Crystal record: Tl2VCS (P-6m2)

The formula and the starting structure were drawn at random, so another structure may well be more stable.

Method
Structure relaxed by PBEsol in a DFT program. Relaxed separately: the machine-learned potential SevenNet-l3i5 and r2SCAN.

Computing times, on virtual CPUs of a shared Intel Xeon (Granite Rapids) server
Method | k-points | One run
PBEsol | 13×13×4 | 75 s on 2 CPUs
r2SCAN | 13×13×4 | 56 s on 4 CPUs
HSEsol | 7×7×2 | 1.8 min on 4 CPUs
SevenNet-l3i5 | n/a | under 1 s on 1 CPU
One run is the wall time to compute the 5-atom cell from scratch, at fixed geometry with those k-points, plus any analysis of its bands, orbitals and charges, which differs between methods.

The density of states is a broadened average over interpolated bands, and can be 20% or more from the value at the Fermi level itself. The formation energy's elemental references include diamond-cubic C and the S8 molecule. The spins were started parallel, and another order may lie lower.

Structure
{"space_group": "P-6m2 (No. 187)", "abc_angstrom": [3.465, 3.465, 9.315], "angles": [90, 90, 120], "sites": [["C", "1f", 0.6667, 0.3333, 0.5], ["S", "1e", 0.6667, 0.3333, 0], ["V", "1b", 0, 0, 0.5], ["Tl", "2g", 0, 0, 0.2057]]}

Properties
Property | Method and value
Formation energy (eV/atom) | PBEsol gives 0.291, SevenNet-l3i5 gives 0.196, r2SCAN gives 0.131
Spin moment per atom (μB) | PBEsol gives 0.16, r2SCAN gives 0.21
Volume per atom (Å³) | PBEsol gives 19.38, SevenNet-l3i5 gives 19.09, r2SCAN gives 20.42
Bulk modulus (GPa) | PBEsol gives 80, SevenNet-l3i5 gives 79
Density of states at E_F (states/eV per atom) | PBEsol gives 0.59, r2SCAN gives 0.11
Shear modulus (GPa) | PBEsol gives 25, SevenNet-l3i5 gives 27
Highest phonon at Γ (cm⁻¹) | PBEsol gives 471, SevenNet-l3i5 gives 491

It has no band gap in PBEsol, and the states at the Fermi level are mainly V d.

Stability
At 0 K, PBEsol finds no imaginary vibration at the zone centre. In PBEsol it is unstable against its elements.